Relaxed structures from a DFT study of an adlayer of C6H6 on Si-terminated Mo3Si(110)

They can include metastable forms and reference structures, such as a clean host or a free molecule. Learned potentials proposed many of the starting structures, and made any amorphous part.

A slab (C18H18Mo48Si24), relaxed in rev-vdW-DF2 with the first 32 atoms held:
108
Lattice="11.9807 0 0 -3.9936 11.2955 0 0 0 25" pbc="T T F"
Si 5.99 0 6
Si 9.984 1.412 6
Si 1.997 2.824 6
Si 5.99 4.236 6
Si -1.997 5.648 6
Si 1.997 7.06 6
Si 5.99 8.472 6
Si -1.997 9.884 6
Mo 0.499 0.706 6.865
Mo 3.494 0.706 6.865
Mo -0.499 3.53 6.865
Mo 8.486 3.53 6.865
Mo 4.493 6.354 6.865
Mo 7.488 6.354 6.865
Mo 0.499 9.178 6.865
Mo 3.494 9.178 6.865
Mo 7.987 0.706 7.729
Mo 5.99 2.118 7.729
Mo 3.994 3.53 7.729
Mo 1.997 4.942 7.729
Mo 0 6.354 7.729
Mo -1.997 7.766 7.729
Mo 7.987 9.178 7.729
Mo 5.99 10.589 7.729
Mo 1.498 2.118 8.594
Mo 10.483 2.118 8.594
Mo 6.489 4.942 8.594
Mo 9.485 4.942 8.594
Mo 2.496 7.766 8.594
Mo 5.491 7.766 8.594
Mo -1.498 10.589 8.594
Mo 1.498 10.589 8.594
Si 0.007 0.009 9.442
Si 3.981 1.397 9.438
Si 7.997 2.838 9.439
Si -0.011 4.221 9.438
Si 4 5.658 9.443
Si 7.977 7.044 9.438
Si 0.006 8.481 9.439
Si 3.984 9.866 9.438
Mo 9.425 0.618 10.31
Mo 6.549 0.79 10.311
Mo 5.428 3.444 10.31
Mo 2.556 3.615 10.325
Mo 1.439 6.267 10.315
Mo -1.438 6.438 10.326
Mo -2.558 9.093 10.315
Mo 6.549 9.262 10.326
Mo 1.995 0.703 11.162
Mo -0.004 2.111 11.156
Mo 9.981 3.526 11.164
Mo 7.984 4.937 11.165
Mo 5.985 6.348 11.158
Mo 3.992 7.763 11.164
Mo 1.994 9.175 11.16
Mo -0.001 10.585 11.16
Mo 4.451 2.056 12.102
Mo 7.526 2.171 12.107
Mo 0.45 4.869 12.097
Mo 3.547 5.002 12.133
Mo 8.435 7.695 12.099
Mo -0.456 7.827 12.122
Mo 4.449 10.53 12.103
Mo 7.528 10.66 12.132
Si 6.03 0.056 12.679
Si 9.929 1.353 12.676
Si 2.037 2.883 12.69
Si 5.953 4.161 12.676
Si -1.954 5.707 12.7
Si 1.948 6.994 12.675
Si 6.034 8.53 12.693
Si -2.043 9.815 12.674
H 1.079 0.532 14.999
H 4.225 6.776 14.963
H -0.114 2.698 15.264
H 6.628 6.248 15.325
C 0.059 0.546 15.392
C 4.511 5.806 15.38
C -0.61 1.766 15.546
H 2.48 5.078 15.52
C 5.864 5.511 15.587
H 7.917 9.692 15.595
H 6.173 0.27 15.718
C 3.535 4.857 15.692
C 7.403 10.647 15.726
H 3.693 0.471 15.772
H 3.251 9.32 15.78
C 2.163 9.407 15.824
C 1.561 10.667 15.781
C 0.168 10.78 15.818
H 1.841 7.276 15.947
C 1.372 8.26 15.9
C -0.021 8.37 15.929
C -0.621 9.632 15.893
H -1.708 9.717 15.932
C 10.062 1.787 16.032
H -0.64 7.472 15.981
H 9.539 2.739 16.139
C 6.234 4.27 16.108
C 3.909 3.615 16.217
C 6.095 10.671 16.221
H 7.29 4.039 16.262
C 9.423 0.59 16.374
C 5.255 3.324 16.427
H 3.142 2.878 16.464
H 5.598 9.735 16.485
H 8.401 0.609 16.759
H 5.545 2.356 16.842

A slab (C18H18Mo48Si24), relaxed in rev-vdW-DF2 with the first 32 atoms held:
108
Lattice="11.9807 0 0 -3.9936 11.2955 0 0 0 25" pbc="T T F"
Si 5.99 0 6
Si 9.984 1.412 6
Si 1.997 2.824 6
Si 5.99 4.236 6
Si -1.997 5.648 6
Si 1.997 7.06 6
Si 5.99 8.472 6
Si -1.997 9.884 6
Mo 0.499 0.706 6.865
Mo 3.494 0.706 6.865
Mo -0.499 3.53 6.865
Mo 8.486 3.53 6.865
Mo 4.493 6.354 6.865
Mo 7.488 6.354 6.865
Mo 0.499 9.178 6.865
Mo 3.494 9.178 6.865
Mo 7.987 0.706 7.729
Mo 5.99 2.118 7.729
Mo 3.994 3.53 7.729
Mo 1.997 4.942 7.729
Mo 0 6.354 7.729
Mo -1.997 7.766 7.729
Mo 7.987 9.178 7.729
Mo 5.99 10.589 7.729
Mo 1.498 2.118 8.594
Mo 10.483 2.118 8.594
Mo 6.489 4.942 8.594
Mo 9.485 4.942 8.594
Mo 2.496 7.766 8.594
Mo 5.491 7.766 8.594
Mo -1.498 10.589 8.594
Mo 1.498 10.589 8.594
Si 0.01 0.012 9.44
Si 3.984 1.398 9.437
Si 7.999 2.839 9.438
Si -0.011 4.222 9.438
Si 4.005 5.664 9.437
Si 7.978 7.05 9.443
Si 0.008 8.486 9.44
Si 3.986 9.87 9.44
Mo 9.424 0.619 10.318
Mo 6.551 0.792 10.311
Mo 5.431 3.446 10.318
Mo 2.556 3.617 10.311
Mo 1.437 6.269 10.313
Mo -1.441 6.439 10.319
Mo -2.557 9.091 10.324
Mo 6.552 9.263 10.321
Mo 1.996 0.707 11.163
Mo 0 2.118 11.161
Mo 9.985 3.532 11.164
Mo 7.988 4.945 11.161
Mo 5.992 6.355 11.164
Mo 3.994 7.768 11.162
Mo 1.999 9.18 11.163
Mo 0.001 10.591 11.162
Mo 4.444 2.055 12.105
Mo 7.526 2.184 12.102
Mo 0.462 4.882 12.106
Mo 3.534 5.001 12.104
Mo 8.446 7.698 12.133
Mo -0.45 7.825 12.104
Mo 4.442 10.532 12.118
Mo 7.537 10.663 12.112
Si 6.027 0.068 12.679
Si 9.93 1.356 12.68
Si 2.039 2.884 12.682
Si 5.944 4.176 12.688
Si -1.946 5.704 12.69
Si 1.959 6.998 12.683
Si 6.033 8.544 12.68
Si -2.034 9.818 12.687
H 6.512 6.496 15.038
H 7.956 8.486 15.43
C 7.505 6.374 15.478
H 7.333 4.227 15.634
H 10.292 1.882 15.682
H -0.039 3.748 15.69
C 8.319 7.49 15.694
C 11.801 0.343 15.834
C 11.36 1.667 15.759
C 0.303 2.713 15.771
C 7.967 5.099 15.811
H 3.299 6.847 15.849
H 0.885 7.459 15.769
C 1.647 8.242 15.808
C 1.267 9.586 15.808
H 0.209 9.855 15.757
H 7.082 10.821 15.818
C 1.186 0.067 15.926
H 5.94 0.342 15.859
C 2.111 1.111 15.944
C 1.67 2.435 15.866
H 2.393 3.253 15.879
C 3.001 7.898 15.851
H 5.033 8.628 15.925
C 3.975 8.898 15.889
C 3.596 10.242 15.889
C 2.24 10.586 15.852
H 4.356 11.027 15.915
H 3.18 0.897 16.01
H -2.465 10.328 15.987
C -2.388 7.329 16.245
C 9.24 4.94 16.359
H -1.748 8.198 16.415
H 9.598 3.946 16.63
C -1.927 6.056 16.577
H -0.934 5.931 17.016

A slab (C18H18Mo48Si24), relaxed in rev-vdW-DF2 with the first 32 atoms held:
108
Lattice="11.9807 0 0 -3.9936 11.2955 0 0 0 25" pbc="T T F"
Si 5.99 0 6
Si 9.984 1.412 6
Si 1.997 2.824 6
Si 5.99 4.236 6
Si -1.997 5.648 6
Si 1.997 7.06 6
Si 5.99 8.472 6
Si -1.997 9.884 6
Mo 0.499 0.706 6.865
Mo 3.494 0.706 6.865
Mo -0.499 3.53 6.865
Mo 8.486 3.53 6.865
Mo 4.493 6.354 6.865
Mo 7.488 6.354 6.865
Mo 0.499 9.178 6.865
Mo 3.494 9.178 6.865
Mo 7.987 0.706 7.729
Mo 5.99 2.118 7.729
Mo 3.994 3.53 7.729
Mo 1.997 4.942 7.729
Mo 0 6.354 7.729
Mo -1.997 7.766 7.729
Mo 7.987 9.178 7.729
Mo 5.99 10.589 7.729
Mo 1.498 2.118 8.594
Mo 10.483 2.118 8.594
Mo 6.489 4.942 8.594
Mo 9.485 4.942 8.594
Mo 2.496 7.766 8.594
Mo 5.491 7.766 8.594
Mo -1.498 10.589 8.594
Mo 1.498 10.589 8.594
Si 0.011 0.014 9.438
Si 3.983 1.397 9.439
Si 8 2.838 9.438
Si -0.007 4.227 9.442
Si 4.003 5.665 9.438
Si 7.98 7.051 9.439
Si 0.01 8.487 9.438
Si 3.988 9.874 9.442
Mo 9.424 0.621 10.325
Mo 6.553 0.791 10.31
Mo 5.431 3.445 10.31
Mo 2.555 3.618 10.31
Mo 1.437 6.269 10.325
Mo -1.436 6.438 10.314
Mo -2.556 9.094 10.326
Mo 6.548 9.264 10.315
Mo 2 0.71 11.164
Mo 0.003 2.124 11.157
Mo 9.986 3.532 11.162
Mo 7.988 4.945 11.159
Mo 5.993 6.356 11.16
Mo 3.994 7.768 11.162
Mo 2.001 9.183 11.157
Mo 0.003 10.594 11.164
Mo 4.455 2.065 12.106
Mo 7.529 2.179 12.102
Mo 0.458 4.871 12.133
Mo 3.538 5.001 12.102
Mo 8.442 7.704 12.121
Mo -0.448 7.836 12.098
Mo 4.439 10.527 12.133
Mo 7.537 10.662 12.098
Si 6.027 0.072 12.676
Si 9.943 1.352 12.691
Si 2.053 2.882 12.677
Si 5.95 4.179 12.678
Si -1.953 5.717 12.673
Si 1.953 7.001 12.691
Si 6.039 8.537 12.675
Si -2.039 9.824 12.7
H -1.079 3.679 14.946
H 3.705 8.668 14.942
H 0.156 1.548 15.278
H 1.31 9.222 15.323
C -0.069 3.697 15.363
C 3.432 9.64 15.361
H 0.006 5.851 15.533
H 5.471 10.349 15.48
C 0.624 2.495 15.555
C 2.083 9.95 15.579
H 8.191 3.673 15.736
H 5.713 3.918 15.712
C 0.539 4.912 15.692
C 4.42 10.581 15.661
C 7.739 4.666 15.803
C 6.348 4.804 15.781
C 5.769 6.074 15.849
H 4.682 6.181 15.819
H 9.636 5.694 15.915
C 8.55 5.8 15.887
C 7.972 7.071 15.948
C 6.581 7.206 15.934
H 8.606 7.958 16.007
H 6.13 8.197 15.999
C 1.919 2.513 16.075
C 1.731 11.196 16.1
C 8.058 0.532 16.187
H 2.46 1.574 16.215
C 1.834 4.926 16.22
H 4.673 0.145 16.262
C 6.716 0.838 16.408
H 8.835 1.263 16.423
C 2.522 3.729 16.412
H 2.302 5.878 16.48
H 6.441 1.81 16.824
H 3.531 3.74 16.828

A slab (C24H24Mo48Si24), relaxed in rev-vdW-DF2 with the first 32 atoms held:
120
Lattice="11.9807 0 0 -3.9936 11.2955 0 0 0 25" pbc="T T F"
Si 5.99 0 6
Si 9.984 1.412 6
Si 1.997 2.824 6
Si 5.99 4.236 6
Si -1.997 5.648 6
Si 1.997 7.06 6
Si 5.99 8.472 6
Si -1.997 9.884 6
Mo 0.499 0.706 6.865
Mo 3.494 0.706 6.865
Mo -0.499 3.53 6.865
Mo 8.486 3.53 6.865
Mo 4.493 6.354 6.865
Mo 7.488 6.354 6.865
Mo 0.499 9.178 6.865
Mo 3.494 9.178 6.865
Mo 7.987 0.706 7.729
Mo 5.99 2.118 7.729
Mo 3.994 3.53 7.729
Mo 1.997 4.942 7.729
Mo 0 6.354 7.729
Mo -1.997 7.766 7.729
Mo 7.987 9.178 7.729
Mo 5.99 10.589 7.729
Mo 1.498 2.118 8.594
Mo 10.483 2.118 8.594
Mo 6.489 4.942 8.594
Mo 9.485 4.942 8.594
Mo 2.496 7.766 8.594
Mo 5.491 7.766 8.594
Mo -1.498 10.589 8.594
Mo 1.498 10.589 8.594
Si 0.009 0.015 9.439
Si 3.983 1.399 9.438
Si 7.999 2.836 9.436
Si -0.007 4.226 9.444
Si 4.002 5.663 9.439
Si 7.976 7.046 9.438
Si 0.012 8.483 9.436
Si 3.986 9.873 9.444
Mo 9.426 0.619 10.326
Mo 6.552 0.789 10.315
Mo 5.429 3.444 10.31
Mo 2.552 3.616 10.316
Mo 1.439 6.267 10.326
Mo -1.435 6.436 10.315
Mo -2.558 9.092 10.31
Mo 6.545 9.264 10.316
Mo 1.997 0.705 11.164
Mo 0.002 2.121 11.164
Mo 9.986 3.531 11.162
Mo 7.985 4.94 11.155
Mo 5.99 6.353 11.164
Mo 3.996 7.769 11.164
Mo 1.999 9.179 11.162
Mo -0.003 10.588 11.154
Mo 4.454 2.063 12.105
Mo 7.537 2.19 12.097
Mo 0.455 4.874 12.135
Mo 3.542 5.004 12.103
Mo 8.448 7.711 12.105
Mo -0.45 7.838 12.097
Mo 4.448 10.522 12.133
Mo 7.535 10.652 12.104
Si 6.021 0.072 12.675
Si 9.942 1.351 12.695
Si 2.054 2.884 12.687
Si 5.952 4.171 12.682
Si -1.965 5.72 12.675
Si 1.955 6.999 12.694
Si 6.047 8.532 12.688
Si -2.035 9.818 12.682
H -0.978 3.593 14.809
H 2.991 9.26 14.799
H 2.944 0.61 15.07
H 7.036 6.325 15.079
H 7.711 0.303 15.286
H -0.253 5.937 15.271
C -0.06 3.785 15.372
C 3.899 9.445 15.379
H 0.39 1.688 15.632
H 4.962 5.019 15.553
C 0.345 5.097 15.63
C 7.1 5.361 15.591
H 4.336 7.344 15.633
H -3.116 10.603 15.587
C -0.977 10.944 15.584
C 4.306 10.754 15.651
H 1.177 11.01 15.72
C 0.709 2.712 15.841
C 5.939 4.625 15.846
H 9.25 5.431 15.771
C 4.655 8.366 15.854
C -2.135 10.21 15.864
C 0.273 10.434 15.938
C 8.344 4.852 15.968
C 1.522 5.338 16.347
C 5.471 10.985 16.388
C 6.024 3.375 16.467
H 1.843 6.365 16.537
C -2.039 8.962 16.487
H 9.788 0.714 16.588
H 5.118 2.793 16.649
C 1.872 2.955 16.57
C 8.429 3.606 16.59
C 5.807 8.599 16.605
C 0.369 9.189 16.562
H -2.942 8.383 16.691
C 7.269 2.866 16.838
C 2.281 4.269 16.82
C -0.787 8.452 16.834
H 1.349 8.798 16.843
H 2.462 2.117 16.949
H 9.404 3.215 16.89
C 6.217 9.91 16.869
H 6.385 7.756 16.99
H 7.336 1.892 17.327
H -0.712 7.479 17.325
H 3.191 4.458 17.393
H 7.118 10.091 17.459

A slab (C24H24Mo48Si24), relaxed in rev-vdW-DF2 with the first 32 atoms held:
120
Lattice="11.9807 0 0 -3.9936 11.2955 0 0 0 25" pbc="T T F"
Si 5.99 0 6
Si 9.984 1.412 6
Si 1.997 2.824 6
Si 5.99 4.236 6
Si -1.997 5.648 6
Si 1.997 7.06 6
Si 5.99 8.472 6
Si -1.997 9.884 6
Mo 0.499 0.706 6.865
Mo 3.494 0.706 6.865
Mo -0.499 3.53 6.865
Mo 8.486 3.53 6.865
Mo 4.493 6.354 6.865
Mo 7.488 6.354 6.865
Mo 0.499 9.178 6.865
Mo 3.494 9.178 6.865
Mo 7.987 0.706 7.729
Mo 5.99 2.118 7.729
Mo 3.994 3.53 7.729
Mo 1.997 4.942 7.729
Mo 0 6.354 7.729
Mo -1.997 7.766 7.729
Mo 7.987 9.178 7.729
Mo 5.99 10.589 7.729
Mo 1.498 2.118 8.594
Mo 10.483 2.118 8.594
Mo 6.489 4.942 8.594
Mo 9.485 4.942 8.594
Mo 2.496 7.766 8.594
Mo 5.491 7.766 8.594
Mo -1.498 10.589 8.594
Mo 1.498 10.589 8.594
Si 0.008 0.015 9.439
Si 3.983 1.398 9.439
Si 7.999 2.835 9.436
Si -0.008 4.225 9.444
Si 4.003 5.663 9.439
Si 7.976 7.045 9.439
Si 0.012 8.482 9.436
Si 3.986 9.873 9.443
Mo 9.426 0.619 10.327
Mo 6.552 0.788 10.316
Mo 5.43 3.443 10.311
Mo 2.552 3.615 10.315
Mo 1.439 6.266 10.325
Mo -1.435 6.435 10.316
Mo -2.558 9.091 10.309
Mo 6.546 9.262 10.317
Mo 1.996 0.704 11.164
Mo 0.002 2.12 11.163
Mo 9.986 3.529 11.163
Mo 7.985 4.939 11.155
Mo 5.991 6.352 11.165
Mo 3.996 7.768 11.163
Mo 1.999 9.178 11.161
Mo -0.002 10.587 11.154
Mo 4.453 2.062 12.105
Mo 7.537 2.189 12.098
Mo 0.457 4.873 12.134
Mo 3.541 5.002 12.104
Mo 8.449 7.709 12.104
Mo -0.45 7.836 12.098
Mo 4.447 10.52 12.132
Mo 7.536 10.649 12.105
Si 6.021 0.071 12.676
Si 9.942 1.349 12.696
Si 2.055 2.881 12.686
Si 5.952 4.169 12.682
Si -1.963 5.717 12.678
Si 1.954 6.998 12.692
Si 6.047 8.53 12.689
Si -2.036 9.816 12.681
H -0.924 3.47 14.824
H 2.944 9.198 14.756
H 2.815 0.448 15.096
H 7.196 6.285 15.112
H 7.72 0.211 15.29
H -0.212 5.823 15.251
C 0.002 3.674 15.367
C 3.842 9.348 15.361
H 5.103 5.002 15.547
H 0.479 1.583 15.636
C 0.401 4.992 15.605
C 7.243 5.315 15.613
H 4.213 7.232 15.593
C -1.09 10.775 15.595
H -3.228 10.433 15.665
C 4.282 10.642 15.658
H 1.068 10.841 15.655
C 0.791 2.613 15.828
C 6.07 4.59 15.844
H 9.392 5.354 15.819
C 4.554 8.242 15.838
C -2.237 10.039 15.909
C 0.173 10.262 15.9
C 8.476 4.785 15.998
C 1.591 5.25 16.294
C 6.132 3.332 16.45
C 5.437 10.828 16.423
C 1.969 2.873 16.528
H 1.905 6.281 16.469
C -2.12 8.786 16.517
C 0.29 9.012 16.508
H 9.781 0.545 16.642
H 5.216 2.758 16.613
C 8.537 3.531 16.608
C 5.694 8.431 16.62
H 8.965 8.205 16.748
C 7.365 2.803 16.832
C 2.371 4.193 16.759
C -0.857 8.273 16.814
H 1.279 8.619 16.753
H 2.575 2.044 16.9
H 9.504 3.125 16.917
C 6.137 9.725 16.909
H 6.237 7.567 17.008
H 7.413 1.822 17.311
H 3.291 4.395 17.311
H -0.764 7.296 17.294
H 7.028 9.871 17.523

A slab (C24H24Mo48Si24), relaxed in rev-vdW-DF2 with the first 32 atoms held:
120
Lattice="11.9807 0 0 -3.9936 11.2955 0 0 0 25" pbc="T T F"
Si 5.99 0 6
Si 9.984 1.412 6
Si 1.997 2.824 6
Si 5.99 4.236 6
Si -1.997 5.648 6
Si 1.997 7.06 6
Si 5.99 8.472 6
Si -1.997 9.884 6
Mo 0.499 0.706 6.865
Mo 3.494 0.706 6.865
Mo -0.499 3.53 6.865
Mo 8.486 3.53 6.865
Mo 4.493 6.354 6.865
Mo 7.488 6.354 6.865
Mo 0.499 9.178 6.865
Mo 3.494 9.178 6.865
Mo 7.987 0.706 7.729
Mo 5.99 2.118 7.729
Mo 3.994 3.53 7.729
Mo 1.997 4.942 7.729
Mo 0 6.354 7.729
Mo -1.997 7.766 7.729
Mo 7.987 9.178 7.729
Mo 5.99 10.589 7.729
Mo 1.498 2.118 8.594
Mo 10.483 2.118 8.594
Mo 6.489 4.942 8.594
Mo 9.485 4.942 8.594
Mo 2.496 7.766 8.594
Mo 5.491 7.766 8.594
Mo -1.498 10.589 8.594
Mo 1.498 10.589 8.594
Si 0.009 0.015 9.439
Si 3.983 1.398 9.438
Si 7.999 2.835 9.436
Si -0.007 4.226 9.444
Si 4.002 5.663 9.439
Si 7.977 7.046 9.439
Si 0.012 8.483 9.436
Si 3.986 9.873 9.444
Mo 9.426 0.619 10.326
Mo 6.552 0.788 10.316
Mo 5.43 3.444 10.31
Mo 2.552 3.615 10.316
Mo 1.439 6.267 10.326
Mo -1.435 6.436 10.315
Mo -2.557 9.092 10.31
Mo 6.546 9.263 10.316
Mo 1.997 0.705 11.165
Mo 0.003 2.121 11.164
Mo 9.987 3.531 11.162
Mo 7.985 4.94 11.155
Mo 5.991 6.353 11.165
Mo 3.996 7.768 11.164
Mo 1.999 9.178 11.163
Mo -0.002 10.588 11.155
Mo 4.455 2.062 12.105
Mo 7.538 2.189 12.098
Mo 0.456 4.874 12.134
Mo 3.542 5.003 12.104
Mo 8.448 7.711 12.105
Mo -0.449 7.837 12.098
Mo 4.449 10.522 12.134
Mo 7.536 10.651 12.103
Si 6.023 0.071 12.677
Si 9.942 1.351 12.694
Si 2.055 2.883 12.688
Si 5.952 4.17 12.682
Si -1.965 5.719 12.676
Si 1.955 6.999 12.695
Si 6.049 8.531 12.687
Si -2.035 9.818 12.682
H -0.988 3.572 14.794
H 3.049 9.212 14.822
H 3.102 0.623 15.087
H 6.959 6.248 15.074
H 7.742 0.268 15.291
H -0.241 5.906 15.269
C -0.075 3.751 15.368
C 3.965 9.412 15.386
H 0.346 1.648 15.626
H 4.919 4.908 15.597
C 0.344 5.058 15.633
C 7.05 5.293 15.598
H 4.439 7.319 15.639
H -2.99 10.654 15.562
C 4.357 10.729 15.646
C -0.846 10.951 15.594
H 9.201 5.408 15.742
C 0.675 2.668 15.843
C 4.746 8.347 15.849
C -2.021 10.238 15.849
H 1.306 10.974 15.767
C 5.907 4.538 15.882
C 8.31 4.814 15.963
C 0.389 10.414 15.963
C 1.515 5.282 16.363
C 5.533 10.98 16.36
C 6.027 3.3 16.519
C -1.96 8.984 16.463
H 9.837 0.714 16.552
C 1.832 2.894 16.588
C 8.429 3.579 16.602
H 1.848 6.304 16.558
H -2.879 8.421 16.646
C 5.909 8.6 16.576
C 0.449 9.162 16.578
H 5.135 2.703 16.726
C 2.255 4.203 16.844
C -0.726 8.445 16.826
C 6.305 9.918 16.828
C 7.288 2.82 16.878
H 9.416 3.212 16.892
H 1.417 8.75 16.872
H 2.405 2.048 16.972
H 6.508 7.767 16.951
H -0.678 7.468 17.309
H 7.382 1.855 17.379
H 3.16 4.378 17.429
H 7.215 10.114 17.4

A slab (C24H24Mo48Si24), relaxed in rev-vdW-DF2 with the first 32 atoms held:
120
Lattice="11.9807 0 0 -3.9936 11.2955 0 0 0 25" pbc="T T F"
Si 5.99 0 6
Si 9.984 1.412 6
Si 1.997 2.824 6
Si 5.99 4.236 6
Si -1.997 5.648 6
Si 1.997 7.06 6
Si 5.99 8.472 6
Si -1.997 9.884 6
Mo 0.499 0.706 6.865
Mo 3.494 0.706 6.865
Mo -0.499 3.53 6.865
Mo 8.486 3.53 6.865
Mo 4.493 6.354 6.865
Mo 7.488 6.354 6.865
Mo 0.499 9.178 6.865
Mo 3.494 9.178 6.865
Mo 7.987 0.706 7.729
Mo 5.99 2.118 7.729
Mo 3.994 3.53 7.729
Mo 1.997 4.942 7.729
Mo 0 6.354 7.729
Mo -1.997 7.766 7.729
Mo 7.987 9.178 7.729
Mo 5.99 10.589 7.729
Mo 1.498 2.118 8.594
Mo 10.483 2.118 8.594
Mo 6.489 4.942 8.594
Mo 9.485 4.942 8.594
Mo 2.496 7.766 8.594
Mo 5.491 7.766 8.594
Mo -1.498 10.589 8.594
Mo 1.498 10.589 8.594
Si 0.009 0.016 9.439
Si 3.983 1.399 9.438
Si 7.999 2.836 9.436
Si -0.007 4.226 9.444
Si 4.002 5.663 9.439
Si 7.977 7.046 9.438
Si 0.012 8.483 9.436
Si 3.987 9.874 9.444
Mo 9.426 0.619 10.326
Mo 6.552 0.788 10.315
Mo 5.429 3.444 10.31
Mo 2.552 3.616 10.316
Mo 1.439 6.267 10.326
Mo -1.435 6.436 10.315
Mo -2.558 9.092 10.31
Mo 6.546 9.264 10.316
Mo 1.997 0.705 11.165
Mo 0.003 2.121 11.164
Mo 9.987 3.531 11.163
Mo 7.985 4.94 11.155
Mo 5.991 6.353 11.164
Mo 3.996 7.769 11.164
Mo 1.999 9.179 11.162
Mo -0.002 10.588 11.155
Mo 4.455 2.063 12.105
Mo 7.537 2.19 12.097
Mo 0.456 4.875 12.134
Mo 3.542 5.004 12.103
Mo 8.448 7.711 12.105
Mo -0.449 7.838 12.097
Mo 4.449 10.523 12.135
Mo 7.536 10.651 12.103
Si 6.022 0.072 12.676
Si 9.942 1.352 12.695
Si 2.055 2.885 12.687
Si 5.952 4.17 12.682
Si -1.965 5.719 12.676
Si 1.955 6.999 12.694
Si 6.048 8.532 12.687
Si -2.035 9.818 12.682
H -0.938 3.618 14.825
H 3.021 9.228 14.822
H 3.071 0.681 15.072
H 7.061 6.282 15.069
H 7.727 0.283 15.273
H -0.244 5.971 15.29
C -0.021 3.821 15.384
C 3.943 9.428 15.375
H -2.991 10.66 15.538
H 0.46 1.729 15.637
H 4.999 4.966 15.564
C 0.367 5.138 15.644
C 7.133 5.326 15.594
H 4.412 7.334 15.633
C 4.342 10.744 15.626
C -0.857 11.018 15.595
C 0.765 2.758 15.846
H 9.283 5.415 15.77
C 4.725 8.362 15.836
C -2.015 10.275 15.844
H 1.291 11.105 15.797
C 5.979 4.584 15.861
C 8.382 4.832 15.976
C 0.387 10.522 15.989
C 5.525 10.994 16.327
C 1.544 5.393 16.355
H 9.835 0.728 16.509
C 6.075 3.343 16.497
H 1.852 6.424 16.545
C -1.926 9.031 16.476
C 1.929 3.014 16.57
C 8.479 3.594 16.614
C 5.895 8.614 16.552
C 0.475 9.282 16.624
H 5.174 2.756 16.69
H -2.83 8.444 16.654
C 2.321 4.334 16.821
C 6.298 9.932 16.794
H 2.532 2.184 16.944
C 7.325 2.848 16.872
H 9.458 3.216 16.918
H 6.494 7.781 16.927
C -0.682 8.535 16.864
H 1.45 8.902 16.939
H 7.401 1.88 17.372
H 3.232 4.533 17.39
H -0.612 7.566 17.363
H 7.213 10.128 17.357
